Relaxed point defects in Si6Se (Cmcm)

Each is one defect in a periodic cell, named by the atoms that it adds and removes. Nearby atoms may have rearranged, and its site needn't be the most stable one. Unless it was free, the lattice is the bulk crystal's, which may come from another functional.

One interstitial Si atom (Se18Si109, charge -2), loosely relaxed in r2SCAN+rVV10:
127
Lattice="0 0 11.2414 -11.6164 0 0 -5.8082 -20.4387 0" pbc="T T T"
Se -9.656 -9.335 0.443
Se -5.713 -9.223 0.572
Si -13.551 -19.746 0.936
Si -9.672 -19.733 0.94
Si -5.812 -19.738 0.94
Si -15.486 -18.406 0.923
Si -11.615 -18.404 0.922
Si -7.74 -18.389 0.927
Si -13.55 -14.275 0.91
Si -9.681 -14.268 0.907
Si -5.795 -14.269 0.91
Si -7.738 -12.955 0.885
Si -11.619 -12.948 0.899
Si -3.866 -12.942 0.898
Se -13.528 -8.866 0.926
Si -11.59 -4.8 0.933
Si -3.909 -4.803 0.941
Si -1.941 -3.478 0.94
Si -9.687 -3.403 0.96
Si -5.806 -3.397 0.961
Si -7.746 -4.705 1.077
Si -7.817 -8.101 1.377
Si -15.489 -17.021 2.793
Si -11.617 -17.017 2.792
Si -7.744 -17.005 2.798
Si -13.555 -15.677 2.777
Si -9.684 -15.669 2.775
Si -5.804 -15.671 2.776
Se -11.601 -11.525 2.776
Se -7.726 -11.53 2.768
Se -3.859 -11.526 2.779
Si -13.567 -7.439 2.813
Si -11.547 -6.188 2.813
Si -3.996 -6.217 2.803
Si -9.696 -2.013 2.832
Si -5.796 -2.009 2.834
Si -1.942 -2.047 2.794
Si -11.632 -0.688 2.813
Si -7.746 -0.694 2.812
Si -3.862 -0.683 2.812
Si -6.099 -7.365 2.996
Si -9.45 -7.311 3.009
Si -7.756 -5.752 3.169
Si -13.551 -14.291 4.649
Si -9.684 -14.283 4.647
Si -5.798 -14.285 4.647
Si -11.618 -12.958 4.642
Si -7.739 -12.967 4.643
Si -3.863 -12.956 4.645
Si -13.551 -19.755 4.684
Si -9.672 -19.745 4.69
Si -5.82 -19.746 4.689
Si -15.49 -18.422 4.661
Si -11.614 -18.417 4.662
Si -7.745 -18.396 4.671
Se -13.541 -8.876 4.686
Se -9.629 -8.828 4.744
Si -3.897 -4.762 4.654
Si -11.624 -4.741 4.659
Si -1.953 -3.412 4.678
Se -5.826 -8.838 4.763
Si -9.749 -3.305 4.768
Si -5.75 -3.302 4.768
Si -7.747 -4.457 4.994
Si -15.488 -17.042 6.53
Si -11.614 -17.037 6.532
Si -7.744 -17.012 6.537
Si -13.553 -15.703 6.511
Si -9.688 -15.688 6.511
Si -5.797 -15.695 6.508
Se -7.731 -11.56 6.513
Se -11.606 -11.545 6.516
Se -3.86 -11.546 6.519
Si -13.559 -7.438 6.545
Si -9.67 -7.395 6.517
Si -5.84 -7.402 6.549
Si -11.623 -6.107 6.543
Si -3.884 -6.114 6.552
Si -9.721 -1.974 6.649
Si -1.944 -2.024 6.565
Si -11.648 -0.651 6.598
Si -7.746 -0.683 6.576
Si -3.849 -0.646 6.601
Si -7.753 -6.043 6.688
Si -5.771 -1.973 6.65
Si -7.724 -13.028 8.343
Se -9.708 -8.882 8.259
Se -5.847 -8.892 8.304
Si -13.553 -19.734 8.443
Si -15.493 -18.402 8.427
Si -11.613 -18.397 8.429
Si -7.742 -18.353 8.444
Si -13.539 -14.319 8.376
Si -9.676 -14.313 8.382
Si -5.779 -14.318 8.374
Si -11.614 -12.994 8.364
Si -3.847 -12.993 8.368
Se -13.577 -8.873 8.411
Si -11.604 -4.749 8.441
Si -3.872 -4.743 8.439
Si -1.929 -3.412 8.44
Si -9.655 -19.705 8.46
Si -5.836 -19.712 8.459
Si -9.64 -3.442 8.477
Si -5.839 -3.438 8.479
Si -7.739 -4.849 8.704
Se -11.697 -11.581 10.228
Se -7.775 -11.623 10.193
Se -3.915 -11.568 10.23
Si -9.697 -7.626 10.181
Si -5.761 -7.606 10.211
Si -15.484 -17.012 10.295
Si -11.616 -17.008 10.295
Si -7.737 -16.98 10.31
Si -13.55 -15.668 10.281
Si -9.682 -15.663 10.284
Si -5.792 -15.659 10.283
Si -13.546 -7.447 10.284
Si -11.581 -6.187 10.283
Si -3.887 -6.175 10.281
Si -9.69 -2.026 10.325
Si -5.796 -2.023 10.326
Si -1.938 -2.047 10.325
Si -11.626 -0.69 10.315
Si -7.744 -0.697 10.31
Si -3.863 -0.685 10.313
Si -7.741 -6.41 10.72

One interstitial Si atom (Se18Si109, charge +1, atomic moments summing to 0.4 μB), loosely relaxed in r2SCAN+rVV10:
127
Lattice="0 0 11.2414 -11.6164 0 0 -5.8082 -20.4387 0" pbc="T T T"
Si -13.56 -19.742 0.937
Si -9.691 -19.741 0.936
Si -5.821 -19.741 0.937
Si -15.499 -18.402 0.937
Si -11.626 -18.396 0.937
Si -7.759 -18.395 0.935
Si -13.628 -14.333 0.94
Si -9.712 -14.26 0.934
Si -5.809 -14.311 0.934
Si -11.715 -13.012 0.929
Si -7.735 -12.986 0.931
Si -3.903 -12.958 0.933
Se -13.385 -8.888 0.937
Se -5.645 -8.888 0.937
Se -9.292 -8.701 0.941
Si -11.625 -4.76 0.938
Si -7.764 -4.767 0.937
Si -3.884 -4.771 0.938
Si -9.691 -3.417 0.937
Si -5.819 -3.43 0.937
Si -1.951 -3.424 0.938
Si -9.759 -11.14 0.955
Si -15.508 -17.027 2.822
Si -11.628 -17.006 2.811
Si -7.764 -17.004 2.809
Si -13.577 -15.686 2.831
Si -5.821 -15.677 2.819
Si -9.697 -15.649 2.817
Se -11.695 -11.56 2.777
Se -7.725 -11.557 2.806
Se -3.889 -11.547 2.811
Si -13.569 -7.489 2.822
Si -5.808 -7.489 2.825
Si -3.885 -6.157 2.812
Si -11.658 -6.141 2.817
Si -7.739 -6.14 2.825
Si -9.69 -2.031 2.812
Si -5.817 -2.038 2.808
Si -1.947 -2.034 2.809
Si -11.63 -0.692 2.81
Si -7.751 -0.694 2.81
Si -3.884 -0.692 2.81
Si -9.7 -7.41 2.934
Si -13.557 -19.745 4.683
Si -9.692 -19.739 4.682
Si -5.827 -19.745 4.683
Si -15.502 -18.422 4.685
Si -11.626 -18.395 4.685
Si -7.76 -18.397 4.682
Si -13.58 -14.289 4.699
Si -9.701 -14.258 4.697
Si -5.816 -14.29 4.694
Si -3.891 -12.954 4.7
Se -13.558 -8.918 4.683
Se -9.693 -8.919 4.693
Se -5.82 -8.92 4.687
Si -11.614 -4.757 4.695
Si -7.73 -4.751 4.697
Si -3.864 -4.77 4.686
Si -9.676 -3.419 4.686
Si -5.794 -3.416 4.688
Si -1.938 -3.419 4.686
Si -11.653 -12.962 4.766
Si -7.749 -12.969 4.755
Si -15.505 -17.044 6.559
Si -11.63 -17.009 6.56
Si -7.761 -17.011 6.556
Si -13.581 -15.69 6.558
Si -9.696 -15.662 6.557
Si -5.813 -15.69 6.556
Se -11.656 -11.5 6.563
Se -7.752 -11.504 6.555
Se -3.897 -11.518 6.56
Si -13.556 -7.493 6.556
Si -9.681 -7.479 6.556
Si -5.808 -7.492 6.556
Si -11.621 -6.163 6.559
Si -7.738 -6.159 6.559
Si -3.873 -6.164 6.557
Si -9.684 -2.028 6.557
Si -5.803 -2.027 6.557
Si -1.942 -2.031 6.557
Si -11.627 -0.692 6.557
Si -7.744 -0.693 6.556
Si -3.875 -0.684 6.557
Si -13.559 -19.747 8.431
Si -9.692 -19.741 8.433
Si -5.829 -19.747 8.433
Si -15.504 -18.424 8.431
Si -11.628 -18.4 8.43
Si -7.76 -18.397 8.431
Si -13.579 -14.289 8.419
Si -9.7 -14.259 8.419
Si -5.816 -14.292 8.42
Si -11.649 -12.964 8.351
Si -7.746 -12.967 8.358
Si -3.891 -12.956 8.417
Se -13.561 -8.913 8.431
Se -9.697 -8.912 8.42
Se -5.823 -8.917 8.429
Si -11.614 -4.754 8.421
Si -7.728 -4.751 8.421
Si -3.865 -4.769 8.429
Si -9.674 -3.418 8.429
Si -5.794 -3.415 8.427
Si -1.938 -3.418 8.428
Si -9.706 -7.409 10.188
Si -15.507 -17.029 10.293
Si -11.631 -17.009 10.303
Si -7.766 -17.004 10.303
Si -13.578 -15.685 10.289
Si -9.702 -15.652 10.295
Si -5.82 -15.68 10.293
Se -11.692 -11.559 10.323
Se -7.706 -11.563 10.3
Se -3.88 -11.541 10.302
Si -13.571 -7.488 10.296
Si -5.808 -7.489 10.294
Si -3.886 -6.155 10.304
Si -11.662 -6.138 10.299
Si -7.74 -6.142 10.291
Si -9.689 -2.032 10.304
Si -5.816 -2.037 10.307
Si -1.946 -2.037 10.307
Si -11.63 -0.694 10.306
Si -7.751 -0.694 10.305
Si -3.882 -0.693 10.305

One interstitial Se atom (Se19Si108, charge +2), relaxed in r2SCAN+rVV10:
127
Lattice="0 0 11.2414 -11.6164 0 0 -5.8082 -20.4387 0" pbc="T T T"
Si -13.551 -19.733 0.944
Si -9.672 -19.732 0.944
Si -5.802 -19.729 0.942
Si -15.485 -18.39 0.947
Si -11.612 -18.401 0.949
Si -7.736 -18.391 0.948
Si -5.799 -14.265 0.934
Se -13.719 -8.884 0.939
Se -9.829 -8.88 0.933
Se -6.271 -8.586 0.909
Si -11.61 -4.757 0.948
Si -7.734 -4.738 0.935
Si -3.868 -4.734 0.947
Si -9.68 -3.408 0.946
Si -5.803 -3.396 0.947
Si -1.923 -3.406 0.949
Si -13.507 -14.341 0.985
Si -9.705 -14.342 0.988
Si -11.605 -12.978 0.98
Si -7.788 -13.022 1.045
Si -3.808 -13.023 1.047
Si -15.485 -17.008 2.822
Si -11.609 -17.048 2.843
Si -7.729 -17.006 2.822
Si -5.797 -15.651 2.825
Se -11.638 -11.53 2.818
Se -7.783 -11.532 2.831
Se -3.874 -11.524 2.828
Si -13.534 -7.483 2.827
Si -9.683 -7.483 2.825
Si -11.604 -6.146 2.821
Si -7.755 -6.131 2.808
Si -3.814 -6.112 2.827
Si -9.681 -2.015 2.811
Si -5.804 -2.008 2.819
Si -1.927 -2.015 2.816
Si -11.612 -0.674 2.814
Si -7.746 -0.678 2.819
Si -3.861 -0.678 2.819
Si -13.531 -15.704 2.86
Si -9.685 -15.707 2.861
Si -5.766 -7.376 2.977
Si -13.559 -19.737 4.696
Si -9.662 -19.737 4.696
Si -5.803 -19.731 4.688
Si -15.492 -18.389 4.696
Si -11.61 -18.429 4.705
Si -7.728 -18.389 4.694
Si -13.53 -14.274 4.701
Si -9.679 -14.275 4.701
Si -5.796 -14.253 4.696
Si -11.606 -12.937 4.704
Si -7.745 -12.95 4.706
Si -3.849 -12.949 4.694
Se -13.564 -8.895 4.696
Se -9.686 -8.906 4.688
Se -5.816 -8.882 4.715
Si -11.62 -4.755 4.694
Si -7.755 -4.727 4.682
Si -3.863 -4.719 4.698
Si -9.696 -3.397 4.682
Si -5.81 -3.397 4.688
Si -1.923 -3.393 4.691
Si -5.811 -7.399 6.539
Si -7.768 -6.12 6.545
Si -15.487 -17.002 6.57
Si -11.608 -17.033 6.564
Si -7.731 -17.005 6.569
Si -13.536 -15.69 6.552
Si -9.678 -15.688 6.554
Si -5.802 -15.647 6.567
Se -11.613 -11.512 6.578
Se -7.748 -11.501 6.564
Se -3.863 -11.508 6.555
Si -13.555 -7.474 6.571
Si -9.684 -7.474 6.557
Si -11.62 -6.149 6.565
Si -3.858 -6.12 6.555
Si -9.692 -2.01 6.556
Si -5.809 -2.008 6.559
Si -1.93 -2.013 6.565
Si -11.619 -0.67 6.56
Si -7.752 -0.681 6.567
Si -3.865 -0.681 6.566
Si -3.827 -12.989 8.342
Si -13.552 -19.735 8.441
Si -9.67 -19.736 8.441
Si -5.802 -19.734 8.441
Si -15.486 -18.393 8.439
Si -11.611 -18.406 8.443
Si -7.735 -18.394 8.439
Si -13.518 -14.314 8.428
Si -9.687 -14.312 8.431
Si -11.6 -12.965 8.409
Si -7.761 -12.977 8.358
Se -13.537 -8.895 8.449
Se -9.664 -8.889 8.438
Se -5.786 -8.818 8.395
Si -11.631 -4.752 8.434
Si -7.777 -4.702 8.398
Si -3.875 -4.722 8.423
Si -9.712 -3.387 8.424
Si -5.818 -3.392 8.431
Si -1.935 -3.397 8.434
Si -5.798 -14.26 8.462
Si -5.82 -7.314 10.166
Si -15.483 -17.009 10.312
Si -11.613 -17.019 10.313
Si -7.742 -17.009 10.313
Si -13.547 -15.675 10.319
Si -9.679 -15.677 10.321
Si -5.805 -15.67 10.318
Se -3.404 -11.669 10.327
Se -11.551 -11.561 10.315
Se -8.092 -11.62 10.346
Si -13.556 -7.464 10.307
Si -9.694 -7.457 10.297
Si -11.622 -6.135 10.312
Si -7.787 -6.075 10.269
Si -3.84 -6.098 10.302
Si -9.681 -2.023 10.312
Si -5.806 -2.016 10.311
Si -1.931 -2.023 10.314
Si -11.614 -0.681 10.315
Si -7.746 -0.683 10.314
Si -3.865 -0.683 10.315
Se -5.711 -10.706 11.017

One interstitial Se atom (Se19Si108, charge -2), loosely relaxed in r2SCAN+rVV10:
127
Lattice="0 0 11.2414 -11.6164 0 0 -5.8082 -20.4387 0" pbc="T T T"
Si -13.56 -19.73 0.94
Si -9.68 -19.733 0.95
Si -5.803 -19.731 0.94
Si -15.489 -18.375 0.92
Si -11.621 -18.399 0.949
Si -7.74 -18.397 0.946
Si -13.446 -14.191 0.908
Si -5.893 -14.19 0.913
Si -3.861 -12.98 0.941
Se -13.547 -8.896 0.943
Se -5.815 -8.897 0.941
Si -11.625 -4.755 0.95
Si -7.744 -4.756 0.95
Si -3.875 -4.763 0.932
Si -5.807 -3.415 0.945
Si -1.944 -3.413 0.944
Si -11.391 -12.947 1.02
Si -7.947 -12.935 0.998
Se -9.682 -8.851 0.996
Si -9.683 -3.419 0.951
Si -9.665 -14.522 1.189
Si -15.483 -16.983 2.786
Si -13.531 -15.647 2.759
Si -5.818 -15.648 2.76
Se -3.866 -11.557 2.824
Si -13.556 -7.467 2.817
Si -5.817 -7.467 2.814
Si -11.629 -6.126 2.834
Si -7.745 -6.126 2.835
Si -3.878 -6.142 2.809
Si -9.684 -2.025 2.819
Si -5.813 -2.018 2.813
Si -1.937 -2.021 2.813
Si -11.619 -0.683 2.814
Si -7.75 -0.682 2.813
Si -3.874 -0.683 2.821
Si -11.661 -17.085 2.87
Si -7.686 -17.092 2.871
Se -11.623 -11.565 2.898
Se -7.727 -11.563 2.888
Si -9.686 -7.426 2.856
Si -9.67 -15.896 2.985
Si -15.489 -18.418 4.647
Si -13.568 -19.773 4.712
Si -5.794 -19.774 4.714
Si -9.681 -19.748 4.705
Si -11.64 -18.44 4.743
Si -7.719 -18.442 4.747
Si -9.672 -14.354 4.727
Si -13.55 -14.314 4.668
Si -5.804 -14.314 4.669
Si -11.601 -13.012 4.666
Si -7.748 -13.006 4.66
Si -3.869 -12.981 4.688
Se -13.559 -8.881 4.685
Se -9.687 -8.873 4.709
Se -5.815 -8.881 4.684
Si -11.623 -4.74 4.704
Si -7.742 -4.74 4.705
Si -3.877 -4.728 4.67
Si -9.683 -3.408 4.694
Si -5.813 -3.392 4.694
Si -1.937 -3.395 4.695
Se -11.616 -11.562 6.448
Si -15.487 -17.069 6.529
Si -13.574 -15.721 6.528
Si -5.781 -15.72 6.531
Se -7.759 -11.561 6.452
Si -13.573 -7.43 6.536
Si -5.801 -7.435 6.539
Si -3.88 -6.104 6.537
Si -11.598 -16.999 6.587
Si -7.758 -17.001 6.59
Se -3.873 -11.545 6.553
Si -9.686 -7.471 6.59
Si -11.621 -6.137 6.57
Si -7.75 -6.138 6.57
Si -9.682 -2.054 6.59
Si -5.81 -2.022 6.58
Si -1.937 -2.026 6.581
Si -11.602 -0.703 6.592
Si -7.762 -0.702 6.591
Si -3.873 -0.685 6.581
Si -9.679 -15.613 6.686
Si -11.7 -12.908 8.326
Si -7.67 -12.908 8.329
Si -9.678 -19.729 8.448
Si -13.554 -14.314 8.371
Si -5.809 -14.308 8.37
Si -3.871 -12.983 8.416
Se -13.55 -8.858 8.391
Se -5.822 -8.863 8.397
Si -3.876 -4.756 8.439
Si -5.813 -3.417 8.449
Si -1.938 -3.419 8.449
Si -13.554 -19.731 8.45
Si -5.804 -19.731 8.452
Si -15.487 -18.382 8.452
Si -11.617 -18.39 8.457
Si -7.74 -18.388 8.461
Se -9.691 -8.908 8.459
Si -11.623 -4.767 8.455
Si -7.744 -4.766 8.454
Si -9.683 -3.435 8.46
Si -9.687 -14.159 8.557
Se -12.314 -11.492 9.935
Se -7.03 -11.518 9.952
Si -15.487 -16.951 10.307
Si -11.602 -16.993 10.324
Si -7.755 -16.985 10.324
Si -13.523 -15.628 10.303
Si -5.831 -15.623 10.304
Se -3.858 -11.562 10.328
Si -13.556 -7.482 10.302
Si -9.686 -7.481 10.33
Si -5.815 -7.479 10.302
Si -11.622 -6.157 10.325
Si -7.75 -6.156 10.324
Si -3.877 -6.159 10.304
Si -9.681 -2.033 10.319
Si -5.809 -2.024 10.317
Si -1.939 -2.024 10.316
Si -11.614 -0.689 10.317
Si -7.748 -0.688 10.316
Si -3.874 -0.682 10.318
Si -9.682 -15.637 10.384
Se -9.697 -11.844 11.021

One interstitial Se atom (Se19Si108, charge -1, atomic moments summing to 0.5 μB), relaxed in r2SCAN+rVV10:
127
Lattice="0 0 11.2414 -11.6164 0 0 -5.8082 -20.4387 0" pbc="T T T"
Si -13.554 -19.732 0.941
Si -9.68 -19.737 0.946
Si -5.808 -19.733 0.942
Si -15.489 -18.387 0.921
Si -11.616 -18.398 0.945
Si -7.745 -18.397 0.946
Si -13.461 -14.214 0.918
Si -5.887 -14.216 0.918
Si -3.866 -12.995 0.935
Se -13.553 -8.894 0.944
Se -5.816 -8.893 0.944
Si -3.875 -4.759 0.937
Si -5.809 -3.416 0.945
Si -1.941 -3.415 0.945
Si -11.431 -12.932 0.988
Si -7.914 -12.927 0.981
Se -9.68 -8.841 1.008
Si -11.62 -4.752 0.951
Si -7.747 -4.753 0.951
Si -9.683 -3.411 0.954
Si -9.671 -14.473 1.152
Si -15.485 -17.004 2.793
Si -13.54 -15.665 2.77
Si -5.813 -15.664 2.772
Se -3.861 -11.547 2.791
Si -13.558 -7.465 2.817
Si -5.815 -7.466 2.818
Si -11.631 -6.122 2.837
Si -7.74 -6.123 2.837
Si -3.878 -6.141 2.815
Si -9.682 -2.018 2.823
Si -5.809 -2.027 2.816
Si -1.939 -2.026 2.815
Si -11.624 -0.684 2.818
Si -7.739 -0.684 2.816
Si -3.874 -0.687 2.818
Si -11.648 -17.073 2.858
Si -7.704 -17.075 2.859
Se -11.603 -11.538 2.868
Se -7.741 -11.536 2.864
Si -9.686 -7.417 2.868
Si -9.675 -15.841 2.971
Si -13.556 -19.767 4.711
Si -9.679 -19.752 4.699
Si -5.803 -19.766 4.711
Si -15.487 -18.43 4.654
Si -11.626 -18.43 4.734
Si -7.732 -18.429 4.736
Si -13.548 -14.304 4.66
Si -9.676 -14.318 4.736
Si -5.807 -14.303 4.662
Si -11.608 -12.981 4.67
Si -7.745 -12.979 4.666
Si -3.869 -12.977 4.652
Se -13.563 -8.882 4.684
Se -9.687 -8.874 4.712
Se -5.815 -8.882 4.686
Si -11.622 -4.738 4.708
Si -7.746 -4.739 4.708
Si -3.876 -4.736 4.682
Si -9.684 -3.401 4.699
Si -5.812 -3.398 4.699
Si -1.938 -3.397 4.699
Si -15.486 -17.074 6.527
Si -13.568 -15.732 6.505
Si -5.786 -15.731 6.508
Se -3.878 -11.56 6.528
Se -11.619 -11.529 6.483
Se -7.759 -11.53 6.484
Si -13.563 -7.441 6.541
Si -5.809 -7.443 6.544
Si -11.591 -17.001 6.586
Si -7.766 -16.999 6.588
Si -9.687 -7.477 6.594
Si -11.616 -6.138 6.573
Si -7.755 -6.14 6.574
Si -3.878 -6.12 6.55
Si -9.681 -2.043 6.592
Si -5.809 -2.024 6.581
Si -1.938 -2.022 6.58
Si -11.605 -0.698 6.589
Si -7.756 -0.698 6.588
Si -3.874 -0.684 6.582
Si -9.679 -15.594 6.691
Si -11.714 -12.923 8.335
Si -7.65 -12.919 8.339
Si -9.678 -19.728 8.448
Si -15.486 -18.388 8.447
Si -13.557 -14.342 8.352
Si -5.805 -14.338 8.353
Si -3.871 -13.02 8.354
Se -13.561 -8.862 8.407
Se -5.815 -8.865 8.409
Si -3.875 -4.756 8.441
Si -5.812 -3.418 8.448
Si -1.939 -3.416 8.448
Si -13.553 -19.733 8.452
Si -5.803 -19.733 8.453
Si -11.617 -18.392 8.455
Si -7.739 -18.391 8.456
Se -9.687 -8.911 8.467
Si -11.623 -4.763 8.456
Si -7.745 -4.764 8.456
Si -9.683 -3.431 8.457
Si -9.681 -14.128 8.588
Se -12.396 -11.59 10.071
Se -6.951 -11.603 10.083
Se -3.861 -11.572 10.245
Si -15.486 -16.967 10.307
Si -11.608 -16.993 10.319
Si -7.749 -16.992 10.319
Si -13.533 -15.634 10.3
Si -5.822 -15.633 10.299
Si -13.556 -7.476 10.309
Si -9.685 -7.479 10.335
Si -5.814 -7.476 10.309
Si -11.62 -6.154 10.326
Si -7.749 -6.154 10.327
Si -3.876 -6.155 10.308
Si -9.681 -2.03 10.319
Si -5.808 -2.026 10.316
Si -1.939 -2.025 10.316
Si -11.616 -0.69 10.319
Si -7.745 -0.689 10.318
Si -3.874 -0.684 10.315
Si -9.679 -15.645 10.381
Se -9.692 -11.78 10.943

Se in place of one Si atom (Se19Si107, charge +2), relaxed in r2SCAN+rVV10:
126
Lattice="0 0 11.2414 -11.6164 0 0 -5.8082 -20.4387 0" pbc="T T T"
Si -13.556 -19.718 0.928
Si -9.684 -19.718 0.928
Si -5.812 -19.738 0.928
Si -15.5 -18.385 0.929
Si -11.621 -18.38 0.928
Si -7.742 -18.386 0.927
Si -13.558 -14.269 0.931
Si -9.688 -14.27 0.928
Si -5.816 -14.275 0.928
Si -3.88 -12.951 0.929
Si -11.622 -12.943 0.929
Si -7.751 -12.948 0.931
Se -13.543 -8.952 0.924
Se -9.672 -8.954 0.927
Se -5.801 -8.957 0.927
Si -7.866 -4.876 0.923
Si -3.717 -4.901 0.922
Si -11.61 -4.817 0.925
Si -9.707 -3.406 0.925
Se -5.808 -3.429 0.927
Si -1.902 -3.408 0.925
Si -15.493 -17.002 2.805
Si -11.621 -16.997 2.804
Si -7.751 -17.003 2.803
Si -13.559 -15.657 2.805
Si -9.685 -15.657 2.803
Si -5.815 -15.661 2.805
Se -11.616 -11.527 2.805
Se -7.747 -11.528 2.804
Se -3.873 -11.533 2.803
Si -13.521 -7.537 2.792
Si -9.679 -7.528 2.786
Si -5.796 -7.546 2.795
Si -11.603 -6.189 2.809
Si -7.722 -6.202 2.826
Si -3.865 -6.21 2.827
Si -9.695 -2.047 2.817
Si -1.926 -2.049 2.816
Si -11.621 -0.686 2.801
Si -7.779 -0.681 2.789
Si -3.842 -0.682 2.787
Si -5.811 -1.962 2.912
Si -13.548 -19.741 4.683
Si -9.692 -19.742 4.681
Si -5.812 -19.741 4.678
Si -15.493 -18.399 4.672
Si -11.621 -18.391 4.672
Si -7.749 -18.4 4.67
Si -13.556 -14.268 4.68
Si -9.686 -14.27 4.679
Si -5.815 -14.276 4.682
Si -11.621 -12.941 4.68
Si -7.749 -12.946 4.676
Si -3.879 -12.949 4.679
Se -13.554 -8.941 4.668
Se -9.656 -8.931 4.664
Se -5.797 -8.944 4.674
Si -11.612 -4.793 4.677
Si -7.755 -4.79 4.682
Si -3.85 -4.791 4.68
Si -5.805 -3.476 4.693
Si -9.686 -3.441 4.682
Si -1.924 -3.441 4.682
Si -11.621 -17.005 6.549
Si -7.758 -17.016 6.549
Se -7.749 -11.526 6.547
Si -13.539 -7.518 6.542
Si -9.673 -7.518 6.543
Si -5.8 -7.521 6.546
Si -11.607 -6.19 6.544
Si -7.736 -6.195 6.545
Si -3.865 -6.198 6.545
Si -9.685 -2.044 6.547
Si -5.806 -2.029 6.548
Si -1.93 -2.043 6.547
Si -11.616 -0.695 6.548
Si -7.751 -0.702 6.548
Si -3.865 -0.701 6.548
Si -15.487 -17.015 6.55
Si -13.558 -15.662 6.55
Si -9.686 -15.661 6.55
Si -5.815 -15.675 6.55
Se -11.62 -11.52 6.553
Se -3.876 -11.531 6.552
Si -13.549 -19.742 8.415
Si -9.692 -19.741 8.414
Si -5.811 -19.742 8.419
Si -15.493 -18.4 8.427
Si -11.621 -18.392 8.425
Si -7.748 -18.402 8.427
Si -13.561 -14.27 8.423
Si -9.689 -14.268 8.422
Si -5.819 -14.276 8.419
Si -11.626 -12.942 8.425
Si -7.753 -12.944 8.421
Si -3.883 -12.949 8.423
Se -13.556 -8.934 8.421
Se -9.658 -8.928 8.426
Se -5.8 -8.943 8.418
Si -11.612 -4.794 8.412
Si -7.754 -4.79 8.409
Si -3.85 -4.791 8.408
Si -5.804 -3.477 8.401
Si -9.685 -3.442 8.412
Si -1.924 -3.441 8.411
Si -5.811 -1.965 10.184
Si -15.493 -17.003 10.293
Si -11.623 -16.998 10.293
Si -7.751 -17.003 10.292
Si -13.56 -15.657 10.297
Si -9.686 -15.659 10.295
Si -5.815 -15.662 10.294
Se -11.617 -11.525 10.297
Se -7.748 -11.532 10.299
Se -3.876 -11.532 10.297
Si -13.521 -7.535 10.3
Si -9.68 -7.529 10.308
Si -5.796 -7.547 10.3
Si -11.603 -6.187 10.281
Si -7.722 -6.204 10.263
Si -3.865 -6.211 10.259
Si -9.696 -2.047 10.277
Si -1.926 -2.048 10.276
Si -11.62 -0.686 10.295
Si -7.78 -0.681 10.307
Si -3.842 -0.681 10.309
